Relaxed structures: amorphous SiO2/HfO2 with an oxide layer of 50% Ge and 50% Sn

Each slab has the added oxide between SiO2 below and HfO2 above. Learned potentials melted, quenched and relaxed it. DFT then relaxed only its middle, for up to 12 steps.

A slab (Ge4Hf24O112Si24Sn4), relaxed in r2SCAN:
168
Lattice="10.5 0 0 0 10.5 0 0 0 29" pbc="T T F"
O 3.533 9.895 5.009
O 1.272 0.677 5.098
O 3.287 2.171 5.065
O 3.229 7.18 5.359
O 9.991 2.781 5.452
Si 2.821 0.724 5.612
O 2.45 4.68 5.576
O 9.232 0.253 5.801
O 5.011 3.895 5.753
Si 0.002 1.269 5.859
O 7.404 2.807 5.909
Si 3.462 3.5 5.972
Si 3.416 8.642 6.04
Si 2.376 6.126 6.27
Si 8.826 3.444 6.38
O 0.836 6.633 6.432
O 8.62 5.064 6.479
Si 6.089 3.212 6.756
O 1.993 8.897 6.836
O 7.237 9.408 6.927
O 4.726 8.61 6.973
Si 8.752 9.887 7.101
O 3.221 0.674 7.218
O 6.768 6.92 7.173
O 9.786 8.64 7.273
O 0.48 1.343 7.419
Si 0.744 7.982 7.362
O 5.498 1.942 7.578
O 3.233 3.182 7.571
Si 7.53 5.58 7.595
Si 6.188 8.374 7.591
O 6.457 4.384 7.808
O 3.021 6.167 7.785
O 9.069 2.975 7.922
Si 3.953 1.817 8.12
O 8.807 0.345 8.42
Si 9.789 1.639 8.479
O 1.111 7.549 8.901
O 8.308 5.911 9.079
Si 2.34 6.506 9.209
O 5.873 8.495 9.168
O 3.816 1.603 9.69
O 10.477 1.968 9.839
O 1.721 5.188 9.918
O 3.577 7.126 10.032
Si 4.676 8.296 10.264
O 3.784 9.623 10.454
Si 8.595 6.15 10.69
Si 3.451 0.619 10.938
O 10.003 5.423 11.245
O 8.747 7.73 11.193
O 1.881 0.82 11.309
Si 0.553 1.744 11.306
Si 1.049 4.807 11.353
O 7.196 5.704 11.472
O 5.52 7.877 11.554
O 6.787 1.893 11.777
O 0.887 3.249 11.786
O 9.845 1.012 12.082
O 4.499 3.469 12.095
O 4.371 0.93 12.222
O 2.3 5.213 12.382
Si 6.136 6.615 12.353
Ge 8.169 1.151 12.585
Si 5.369 2.165 12.608
Ge 8.336 8.327 12.811
O 7.741 9.97 12.835
Si 3.759 4.668 12.921
O 4.877 5.838 12.968
O 7.012 7.363 13.509
O 8.353 2.322 13.885
O 9.581 7.904 13.955
O 5.691 2.227 14.176
O 3.581 4.141 14.432
O 9.945 0.006 15.006
Sn 9.337 1.779 15.45
O 2.195 10.387 15.46
Ge 9.238 7.554 15.644
O 1.649 3.089 15.771
Si 3.186 3.593 15.87
O 5.674 10.498 15.947
Hf 6.158 2.308 16.147
O 8.696 5.998 16.075
O 4.035 2.219 16.323
O 9.712 3.618 16.339
Sn 3.785 0.104 16.456
O 6.8 4.099 16.492
O 0.183 8.022 16.495
O 8.075 8.649 16.486
Sn 0.583 9.945 16.514
O 7.89 1.371 16.7
Sn 6.14 8.739 16.887
Si 0.599 3.044 16.985
O 3.352 4.694 16.996
O 4.135 8.617 17.072
O 0.21 1.458 17.181
Hf 8.174 4.889 17.634
O 6.666 7.158 18.141
O 6.201 2.234 18.316
O 1.498 9.685 18.294
O 1.113 3.683 18.351
O 3.899 0.18 18.516
O 6.788 9.904 18.486
O 1.681 6.633 18.635
O 9.377 10.064 18.662
Hf 8.128 1.313 18.807
O 8.946 3.185 18.792
O 9.267 6.518 18.754
Hf 2.933 4.969 18.945
O 4.168 6.593 18.857
Hf 2.907 8.232 18.916
Hf 8.313 8.291 18.942
O 3.772 3.041 19.088
O 6.761 4.817 19.447
Ge 3.176 1.468 19.462
O 1.567 1.385 20.043
Hf 5.708 3.127 20.045
Hf 5.751 6.521 20.03
Hf 0.378 10.055 20.104
Hf 0.079 3.257 20.171
Hf 0.326 6.534 20.174
Hf 5.755 10.056 20.244
O 6.921 1.297 20.456
O 1.554 4.816 20.464
O 6.913 8.28 20.457
O 1.595 8.406 20.467
O 4.317 8.573 20.456
O 9.631 1.346 20.561
O 4.478 4.854 20.622
O 9.594 8.366 20.594
O 4.39 1.235 20.713
O 9.568 4.882 20.73
O 0.278 3.099 22.301
O 5.525 3.104 22.285
O 0.278 6.601 22.302
O 5.526 6.606 22.281
O 0.276 10.098 22.299
O 5.524 10.107 22.284
O 3 3.104 22.483
O 8.252 3.107 22.49
O 2.997 6.604 22.478
O 8.254 6.609 22.49
O 2.997 10.101 22.48
O 8.25 10.111 22.491
Hf 4.117 1.354 22.766
Hf 9.368 1.357 22.785
Hf 4.116 4.856 22.765
Hf 9.369 4.857 22.786
Hf 4.116 8.354 22.763
Hf 9.368 8.36 22.784
Hf 1.537 3.101 23.88
Hf 6.778 3.108 23.873
Hf 1.536 6.602 23.88
Hf 6.778 6.609 23.87
Hf 1.536 10.1 23.878
Hf 6.777 10.109 23.873
O 5.487 1.361 24.241
O 5.485 4.861 24.239
O 5.485 8.359 24.237
O 0.245 1.351 24.254
O 2.687 1.351 24.297
O 7.928 1.36 24.308
O 0.241 4.85 24.258
O 2.683 4.855 24.298
O 7.925 4.859 24.302
O 2.685 8.349 24.298
O 0.241 8.357 24.257
O 7.925 8.36 24.303

A slab (Ge4Hf24O112Si24Sn4), relaxed in r2SCAN:
168
Lattice="10.5 0 0 0 10.5 0 0 0 29" pbc="T T F"
O 6.418 1.572 5.166
O 6.151 4.342 5.192
O 4.098 6.416 5.167
O 1.29 6.825 5.212
O 8.534 3.008 5.339
O 9.166 7.465 5.312
O 7.341 9.453 5.473
O 0.769 2.7 5.738
Si 6.956 3.012 5.736
O 6.619 6.899 5.743
O 4.811 10.078 5.731
O 10.021 4.987 5.801
Si 5.498 5.743 5.8
Si 6.309 0.128 5.926
Si 10.364 6.546 5.942
Si 2.75 7.057 5.906
Si 7.791 7.989 6.026
Si 9.867 3.431 6.147
O 2.774 8.665 6.137
O 2.642 0.963 6.196
Si 3.431 10.082 6.56
Si 2.055 2.389 6.694
O 3.116 3.634 6.715
O 5.06 5.32 7.306
O 2.64 6.227 7.3
O 6.863 2.955 7.369
O 6.517 0.387 7.511
O 10.346 6.828 7.553
O 8.091 8.083 7.634
O 9.66 3.035 7.721
Si 3.524 4.917 7.659
O 3.594 10.123 8.166
O 1.585 2.335 8.253
Si 6.589 1.735 8.396
Si 9.029 7.041 8.473
O 8.13 5.674 8.647
Si 0.071 2.321 8.864
O 5.233 2.144 9.16
O 3.331 4.552 9.196
O 10.335 0.739 9.314
O 7.736 1.548 9.511
O 9.621 7.58 9.845
Si 3.401 10.059 9.764
O 5.716 5.16 10.041
O 1.855 9.697 10.018
Si 7.204 5.778 10.059
O 10.373 3.164 10.24
O 6.962 7.384 10.329
Si 4.214 4.792 10.521
O 4.352 9.01 10.548
Si 0.603 0.026 10.581
O 3.608 0.933 10.625
Si 4.811 1.995 10.724
Si 7.594 1.023 11.041
O 7.629 9.899 11.058
O 4.291 3.392 11.337
O 8.007 5.108 11.316
Si 10.091 7.849 11.348
O 3.432 5.911 11.369
O 6.119 1.484 11.545
Si 7.304 8.399 11.545
O 10.327 9.427 11.468
O 0.884 1.225 11.638
O 0.869 6.922 11.642
Si 10.262 2.405 11.684
O 8.793 1.71 11.872
O 8.668 7.68 12.238
Si 2.293 6.516 12.351
Sn 4.386 9.041 12.532
O 6.203 8.364 12.703
O 0.096 3.391 12.881
O 2.926 7.85 12.987
Sn 8.071 5.58 13.225
O 4.556 0.241 13.473
O 1.966 5.396 13.482
O 6.194 5.797 13.754
O 9.892 6.085 13.84
Ge 0.426 4.695 13.957
O 8.457 4.074 14.466
O 2.681 1.595 15.035
Ge 3.924 0.389 15.104
O 3.27 9.222 15.144
Si 5.597 5.68 15.267
O 3.975 5.564 15.393
O 10.391 0.55 15.475
O 0.941 3.952 15.506
O 7.641 1.77 15.63
Ge 7.608 3.457 15.865
O 6.05 4.276 15.944
O 7.763 9.158 15.947
O 5.959 7.066 16.042
Sn 1.094 1.932 16.16
Hf 8.692 0.325 16.529
O 4.931 0.554 16.494
Hf 2.564 4.898 16.524
O 1.561 6.678 16.591
Sn 2.672 8.304 16.699
Ge 7.213 7.844 17.007
O 8.705 6.883 17.335
O 8.247 3.997 17.414
O 2.483 2.944 17.476
O 10.168 1.984 17.591
O 1.27 9.149 17.796
O 9.289 9.489 18.109
O 7.5 1.015 18.194
O 3.793 9.121 18.165
O 3.25 5.57 18.309
O 6.576 8.931 18.334
Hf 5.333 0.119 18.401
Hf 10.301 7.733 18.377
O 6.579 6.392 18.492
O 5.11 2.164 18.84
Hf 8.297 5.264 18.863
O 10.472 5.677 18.881
Hf 3.123 2.347 19.447
O 1.541 0.857 19.485
Hf 10.436 2.163 19.502
Hf 5.067 5.7 19.534
Hf 2.37 9.457 19.624
Hf 8.006 9.593 19.671
Hf 7.014 2.266 19.767
O 1.364 3.582 19.84
O 6.581 4.271 19.799
Hf 1.801 5.59 19.834
O 1.385 7.617 19.817
O 3.87 0.363 20.034
O 9.029 3.575 20.026
O 9.03 7.728 20.021
O 9.244 0.654 20.219
O 3.858 4.101 20.213
O 4.11 7.292 20.215
O 6.443 0.343 20.258
O 2.641 2.224 21.775
O 7.89 2.224 21.778
O 2.641 5.726 21.775
O 7.89 5.724 21.777
O 2.641 9.223 21.775
O 7.891 9.222 21.777
O 5.17 2.223 21.973
O 10.418 2.221 21.977
O 5.17 5.722 21.972
O 10.418 5.72 21.976
O 5.169 9.223 21.971
O 10.419 9.221 21.974
Hf 4.058 0.474 22.259
Hf 9.308 0.469 22.262
Hf 4.058 3.973 22.258
Hf 9.306 3.97 22.263
Hf 4.057 7.473 22.257
Hf 9.306 7.47 22.262
Hf 1.394 2.22 23.362
Hf 6.643 2.221 23.363
Hf 1.394 5.72 23.362
Hf 6.643 5.722 23.363
Hf 1.395 9.219 23.361
Hf 6.642 9.222 23.361
O 2.691 0.472 23.732
O 7.94 0.471 23.735
O 2.689 3.972 23.73
O 7.939 3.973 23.736
O 2.69 7.473 23.733
O 7.94 7.473 23.737
O 0.249 0.469 23.788
O 5.498 0.473 23.784
O 0.249 3.97 23.79
O 5.498 3.974 23.786
O 0.25 7.47 23.787
O 5.499 7.473 23.784

A slab (Ge4Hf24O112Si24Sn4), relaxed in r2SCAN:
168
Lattice="10.5 0 0 0 10.5 0 0 0 29" pbc="T T F"
O 2.559 4.74 5.117
O 4.433 6.752 5.131
O 5.259 4.156 5.187
O 10.474 4.151 5.454
Si 4.066 5.213 5.565
O 2.59 8.597 5.564
O 5.133 9.379 5.627
O 5.955 1.586 5.672
O 10.284 9.016 5.842
O 7.864 3.404 5.865
Si 4.122 8.143 5.97
Si 6.244 3.152 6.051
Si 1.242 4.993 6.069
O 0.971 6.608 6.1
O 7.634 10.082 6.128
Si 6.064 0.06 6.285
Si 1.165 8.214 6.271
Si 9.262 3.897 6.529
Si 8.955 9.348 6.767
O 3.843 5.244 7.164
O 9.126 5.378 7.171
O 8.441 7.936 7.341
O 5.896 3.523 7.597
O 1.379 4.453 7.62
O 4.256 7.725 7.568
O 9.848 2.943 7.743
O 5.434 0.229 7.785
O 1.408 8.662 7.804
O 6.817 6.023 7.945
Si 8.358 6.497 8.021
O 9.446 10.3 7.981
Si 3.867 6.323 8.358
Si 0.545 3.571 8.718
Si 6.134 4.733 8.658
O 2.34 6.474 8.937
Si 1.906 8.018 9.224
Si 6.035 0.601 9.266
O 1.673 2.619 9.295
O 7.645 0.623 9.373
O 4.856 5.531 9.358
Si 9.197 0.092 9.543
O 2.73 0.303 9.638
O 8.725 6.422 9.595
O 10.303 4.37 9.902
O 3.344 8.37 9.936
O 6.871 4.133 9.968
O 0.015 0.889 10.146
O 5.611 1.947 10.054
Si 1.616 1.333 10.225
O 0.789 8.536 10.23
O 5.345 9.948 10.201
Si 3.739 9.811 10.46
Si 9.399 5.441 10.721
O 8.898 9.506 10.756
Si 6.477 2.945 11.038
O 7.982 2.279 11.445
O 2.217 1.726 11.69
O 10.187 6.429 11.659
O 8.55 4.628 11.883
Sn 10.227 8.322 11.862
O 3.45 9.993 12.025
Sn 7.312 10.072 12.302
O 5.579 3.204 12.355
Si 9.038 3.163 12.402
O 0.202 3.321 12.427
Si 2.759 0.703 12.847
O 1.718 5.529 12.916
O 8.656 8.695 13.133
O 1.106 8.125 13.259
O 1.379 0.193 13.499
Si 1.202 4.106 13.457
O 8.797 2.433 13.809
Si 1.983 6.885 13.796
O 3.598 7.145 13.751
O 5.269 9.533 13.832
O 3.784 1.256 14.001
O 2.573 3.485 14.139
Sn 4.682 3.138 14.22
O 6.458 7.216 14.538
Ge 4.91 7.958 14.505
O 5.658 4.755 14.828
O 0.37 4.158 14.894
O 8.796 6.402 14.928
Si 0.906 0.037 15.035
O 6.085 1.907 15.015
O 9.871 10.102 15.147
Hf 8.606 8.527 15.2
O 1.555 6.555 15.313
Sn 5.358 0.113 15.543
Hf 8.099 1.84 15.511
O 7.383 10.293 15.455
O 1.006 1.504 15.666
O 1.914 9.454 15.762
O 7.634 3.815 15.975
Hf 6.966 5.769 15.967
Hf 10.318 5.762 16.026
Hf 1.869 3.114 16.239
O 4.605 8.644 16.195
O 3.879 3.097 16.281
O 10.2 7.813 16.558
O 7.447 7.861 16.761
Ge 1.246 8.466 17.06
O 9.146 1.791 17.157
O 8.69 5.392 17.319
O 5.106 0.822 17.437
O 1.115 4.661 17.464
O 5.529 6.09 17.56
O 2.355 7.242 17.79
O 2.451 1.844 17.885
Ge 4.184 2.507 18.056
Hf 4.375 7.827 18.118
O 0.991 9.608 18.328
Ge 7.787 8.469 18.367
O 7.846 10.212 18.426
O 5.762 3.251 18.455
O 3.479 4.055 18.948
O 9.038 7.556 19.038
O 6.095 8.548 19.024
O 3.736 9.471 19.02
Hf 8.999 1.48 19.083
Hf 2.11 5.53 19.078
O 8.964 3.444 19.22
Hf 5.727 0.091 19.328
Hf 2.142 0.367 19.293
Hf 5.453 4.987 19.308
Hf 9.027 5.42 19.339
O 3.922 6.48 19.718
O 0.368 1.263 19.847
O 4.048 1.372 19.782
O 7.174 5.932 19.841
O 0.391 6.078 19.843
O 7.137 1.419 19.942
O 2.072 5.211 21.491
O 5.574 5.211 21.491
O 9.075 5.211 21.49
O 2.074 10.46 21.492
O 5.572 10.46 21.492
O 9.075 10.46 21.493
O 2.074 2.485 21.685
O 5.574 2.486 21.687
O 9.071 2.486 21.684
O 2.073 7.737 21.683
O 5.573 7.737 21.686
O 9.073 7.737 21.684
Hf 0.322 1.371 21.974
Hf 3.823 1.371 21.975
Hf 7.322 1.371 21.976
Hf 0.322 6.621 21.973
Hf 3.822 6.622 21.973
Hf 7.322 6.622 21.974
Hf 2.074 3.957 23.074
Hf 5.574 3.958 23.074
Hf 9.073 3.958 23.074
Hf 2.073 9.207 23.075
Hf 5.574 9.207 23.076
Hf 9.074 9.207 23.076
O 0.324 0.002 23.45
O 7.323 0 23.45
O 0.322 5.252 23.447
O 3.822 5.251 23.447
O 7.325 5.251 23.447
O 3.823 0.001 23.451
O 0.322 2.81 23.497
O 3.823 2.81 23.5
O 7.322 2.809 23.503
O 0.323 8.059 23.499
O 3.822 8.059 23.499
O 7.324 8.059 23.501

A slab (Ge4Hf24O112Si24Sn4), relaxed in r2SCAN:
168
Lattice="10.5 0 0 0 10.5 0 0 0 29" pbc="T T F"
O 8.712 0.802 5.138
O 3.571 0.845 5.305
O 0.924 1.578 5.252
O 3.072 6.178 5.293
O 9.361 3.34 5.38
O 2.744 3.464 5.393
O 6.132 10.405 5.536
O 8.337 8.736 5.579
Si 9.87 1.815 5.717
O 0.664 5.128 5.701
Si 2.43 1.911 5.822
O 8.807 6.131 5.789
O 4.128 8.732 5.763
Si 2.249 4.91 5.942
Si 7.721 10.218 5.881
Si 9.651 4.77 6.123
Si 4.583 10.281 6.063
Si 3.612 7.319 6.35
Si 8.448 7.494 6.619
O 4.711 6.505 7.228
O 9.931 1.533 7.321
O 7.008 7.413 7.313
O 2.51 1.845 7.449
O 2.352 7.602 7.359
O 7.852 10.403 7.494
O 2.392 4.998 7.567
O 4.439 0.126 7.665
O 9.295 4.494 7.696
O 9.434 7.773 7.897
O 7.606 2.42 7.99
O 6.715 4.896 8.078
Si 6.062 6.389 8.088
Si 8.604 1.15 8.175
Si 7.96 3.932 8.448
Si 2.115 6.365 8.398
Si 3.667 1.329 8.467
O 4.771 2.489 8.843
O 0.637 6.319 9.024
Si 9.92 7.303 9.352
O 5.868 6.778 9.646
O 8.889 0.839 9.699
O 3.034 6.553 9.717
O 2.921 0.893 9.838
O 8.346 3.839 10.007
O 3.164 3.845 10.223
O 8.767 6.525 10.18
Si 4.642 3.161 10.314
O 10.378 8.451 10.423
O 0.438 3.718 10.508
O 5.733 4.31 10.55
O 0.63 0.636 10.973
Si 5.763 5.862 10.98
Si 9.546 0.859 11.157
Si 9.451 3.681 11.157
Si 1.889 3.874 11.211
Si 2.161 1.038 11.263
Si 2.966 6.5 11.341
O 4.791 2.034 11.467
O 4.461 6.186 11.846
Si 8.54 6.263 11.778
O 9.226 2.256 11.896
O 1.941 5.348 11.881
O 2.593 7.948 11.881
O 2.109 2.485 12.037
O 6.964 6.159 12.008
Si 9.93 8.781 11.963
O 8.979 10.088 11.973
O 9.276 4.895 12.206
O 2.805 0.017 12.335
O 9.137 7.518 12.619
Si 2.25 9.112 12.923
O 0.629 9.079 12.992
Sn 5.15 1.94 13.389
O 6.359 0.406 13.473
O 5.561 3.782 13.744
O 3.4 6.078 14.412
O 2.842 8.931 14.393
Hf 5.047 5.223 14.967
O 7.67 8.962 15.043
Ge 6.927 0.077 15.094
O 4.216 1.404 15.054
O 1.976 3.693 15.13
O 0.382 6.714 15.256
O 6.5 6.408 15.441
O 9.005 4.398 15.633
Hf 9.485 8.14 15.613
O 10.12 9.961 15.568
Sn 2.357 7.128 15.666
O 7.452 1.552 15.791
O 2.099 0.868 16.066
Hf 3.617 9.929 16.131
O 10.115 2.245 16.198
Hf 0.437 4.359 16.217
O 4.236 7.918 16.31
O 5.701 9.968 16.253
Ge 0.403 0.743 16.439
Sn 3.209 2.721 16.36
Hf 6.304 7.956 16.607
O 4.624 4.306 16.67
O 1.818 8.772 16.736
Hf 8.288 3.034 16.843
O 1.876 5.763 17.14
O 8.617 7.786 17.311
O 1.643 3.072 17.625
O 4.394 2.171 17.961
O 9.851 4.174 18.029
O 0.343 0.187 18.116
O 3.457 10.11 18.19
O 7.097 4.047 18.298
O 5.949 7.522 18.424
O 0.585 7.423 18.7
Hf 1.704 9.156 18.694
O 8.417 1.992 18.803
Hf 5.176 3.969 18.877
Ge 1.941 6.099 18.895
O 3.191 4.718 19.156
O 3.063 7.5 19.25
Hf 9.176 7.705 19.431
Hf 4.39 0.789 19.627
Hf 1.754 3.281 19.551
O 8.27 9.457 19.563
Sn 9.457 0.538 19.678
Hf 8.841 4.034 19.667
O 8.457 5.944 19.842
Ge 4.838 7.495 19.799
O 2.719 1.678 20.029
O 0.841 5.259 20.033
O 5.587 2.364 20.124
O 5.372 5.794 20.143
O 0.031 2.354 20.189
O 5.117 9.25 20.189
O 0.334 9.422 20.2
O 4.266 0.502 21.8
O 9.519 0.496 21.799
O 4.267 3.989 21.791
O 9.522 4.008 21.791
O 4.273 7.478 21.797
O 9.525 7.507 21.79
O 1.545 0.498 22.005
O 6.791 0.499 21.995
O 1.544 4 21.993
O 6.796 3.998 21.979
O 1.552 7.501 21.99
O 6.798 7.495 21.98
Hf 5.675 2.25 22.281
Hf 0.433 2.251 22.284
Hf 5.676 5.745 22.275
Hf 0.432 5.753 22.276
Hf 0.432 9.248 22.288
Hf 5.684 9.244 22.279
Hf 3.017 0.496 23.389
Hf 8.264 0.5 23.379
Hf 3.016 3.997 23.38
Hf 8.261 4.003 23.371
Hf 3.015 7.492 23.382
Hf 8.266 7.498 23.372
O 9.552 2.257 23.745
O 9.553 5.757 23.742
O 4.308 9.24 23.745
O 4.306 2.249 23.757
O 1.865 2.251 23.814
O 7.113 2.256 23.804
O 4.306 5.736 23.751
O 7.111 5.749 23.801
O 1.863 5.751 23.809
O 1.867 9.243 23.819
O 7.117 9.246 23.803
O 9.555 9.249 23.755

A slab (Ge4Hf24O112Si24Sn4), relaxed in r2SCAN:
168
Lattice="10.5 0 0 0 10.5 0 0 0 29" pbc="T T F"
O 4.519 5.859 5.084
O 6.736 7.377 5.223
O 4.384 8.617 5.186
O 4.951 3.143 5.418
O 5.227 0.574 5.62
O 8.844 5.83 5.561
Si 5.155 7.275 5.607
O 8.979 3.137 5.76
O 2.621 10.382 5.873
O 0.638 4.596 6.017
Si 4.517 4.554 6.075
Si 4.161 9.939 6.092
Si 8.043 7.101 6.158
O 9.036 8.365 6.22
O 8.569 0.456 6.266
O 1.422 2.11 6.328
Si 9.541 4.578 6.277
Si 5.426 1.963 6.435
Si 8.461 1.982 6.782
O 3.075 4.313 6.768
Si 1.598 0.597 6.908
Si 1.624 3.633 6.882
O 6.899 2.22 7.001
Si 9.264 9.726 7.056
O 0.322 10.137 7.101
O 5.689 4.797 7.182
O 5.017 7.252 7.233
O 7.51 6.721 7.655
O 4.37 9.854 7.732
O 4.508 1.939 7.789
O 9.303 4.631 7.91
Si 6.006 6.187 7.954
O 9.339 2.092 8.163
O 2.257 0.732 8.387
O 1.1 3.578 8.435
O 8.564 9.489 8.524
Si 3.866 0.668 8.573
Si 10.008 3.449 8.795
O 5.657 6.043 9.52
O 4.289 0.378 10.086
Si 8.51 9.856 10.114
O 9.79 3.667 10.345
O 7.745 0.77 10.459
O 10.002 9.94 10.689
O 7.749 8.706 10.976
Ge 2.895 0.246 11.117
O 2.142 1.789 11.109
Si 5.437 5.806 11.098
O 1.933 9.287 11.105
O 5.452 4.21 11.415
O 4.069 6.421 11.7
Si 9.729 4.029 11.915
O 6.573 6.636 11.892
Si 0.5 9.564 11.908
O 9.704 5.648 12.17
Si 6.942 8.16 12.246
Sn 7.691 1.512 12.26
O 8.337 3.342 12.408
O 1.712 6.428 12.498
O 5.724 9.195 12.582
O 3.616 0.349 12.74
O 0.465 3.415 12.721
O 10.422 8.227 12.671
O 0.749 0.305 12.883
Ge 5.192 3.469 12.992
Si 0.199 6.66 12.975
Si 3.183 6.825 12.984
O 5.989 1.9 13.15
Hf 1.822 2.059 13.057
O 8.506 0.172 13.417
O 3.558 3.168 13.426
O 3.411 8.373 13.429
Si 4.417 9.639 13.46
O 7.73 8.003 13.686
O 6.197 4.559 13.996
O 3.459 6.044 14.385
O 0.107 6.27 14.569
O 9.24 3.994 14.946
O 4.822 10.264 14.904
O 1.7 1.385 15.077
Ge 7.56 4.53 15.069
O 5.602 7.195 15.122
Si 7.158 7.495 15.111
O 1.445 4.077 15.31
Sn 8.698 10.334 15.311
Si 0.035 4.901 15.436
O 7.901 6.172 15.634
Si 4.192 6.622 15.71
O 7.342 1.094 15.94
O 10.375 9.654 15.977
Hf 5.425 1.167 16.118
Ge 2.147 2.667 16.067
O 7.492 8.788 16.094
O 3.884 2.649 16.399
O 6.871 3.687 16.419
O 3.573 7.94 16.42
O 4.256 5.402 16.787
O 10.431 5.143 17.039
O 5.217 10.396 17.685
O 2.118 10.484 17.833
O 1.803 2.873 17.902
Hf 0.253 9.328 17.876
Hf 3.611 9.023 18.047
O 8.808 10.335 17.966
O 5.607 2.314 18.119
O 9.127 2.407 18.104
Hf 4.174 3.92 18.122
O 9.091 7.859 18.146
O 1.744 7.938 18.164
O 5.608 7.896 18.2
Sn 7.327 8.944 18.2
Hf 7.343 3.48 18.306
Sn 0.009 3.834 18.53
O 5.888 4.778 18.946
O 8.614 4.827 19.022
O 3.464 5.375 19.367
Hf 2.051 1.197 19.526
O 0.274 0.061 19.579
Hf 8.961 1.028 19.624
Hf 5.399 1.008 19.66
O 0.478 5.35 19.705
Hf 5.347 6.554 19.652
Hf 9.175 6.604 19.677
Hf 1.954 6.675 19.678
O 7.086 10.302 19.745
O 3.691 10.469 19.826
O 3.733 2.547 19.948
O 3.728 7.838 20.023
O 7.275 2.369 20.108
O 0.287 2.529 20.114
O 7.261 7.433 20.081
O 0.239 7.826 20.207
O 2.002 1.339 21.776
O 5.494 1.337 21.777
O 8.989 1.336 21.778
O 1.998 6.595 21.751
O 5.491 6.59 21.755
O 8.99 6.591 21.752
O 2.001 9.122 21.949
O 8.998 9.12 21.95
O 1.998 3.865 21.961
O 5.494 3.863 21.971
O 8.994 3.862 21.966
O 5.503 9.12 21.952
Hf 0.249 8.005 22.229
Hf 3.75 8.002 22.231
Hf 7.249 8.002 22.233
Hf 3.745 2.747 22.263
Hf 7.243 2.749 22.264
Hf 0.247 2.75 22.258
Hf 1.997 5.343 23.34
Hf 5.494 5.343 23.347
Hf 8.995 5.343 23.342
Hf 2.001 0.081 23.353
Hf 5.501 0.081 23.356
Hf 8.999 0.081 23.355
O 0.248 1.376 23.728
O 3.748 1.375 23.737
O 7.243 1.377 23.739
O 0.245 6.635 23.701
O 3.743 6.635 23.708
O 7.243 6.635 23.71
O 0.248 4.195 23.776
O 3.742 4.193 23.783
O 7.246 4.196 23.782
O 0.25 9.433 23.767
O 3.752 9.431 23.767
O 7.253 9.432 23.773
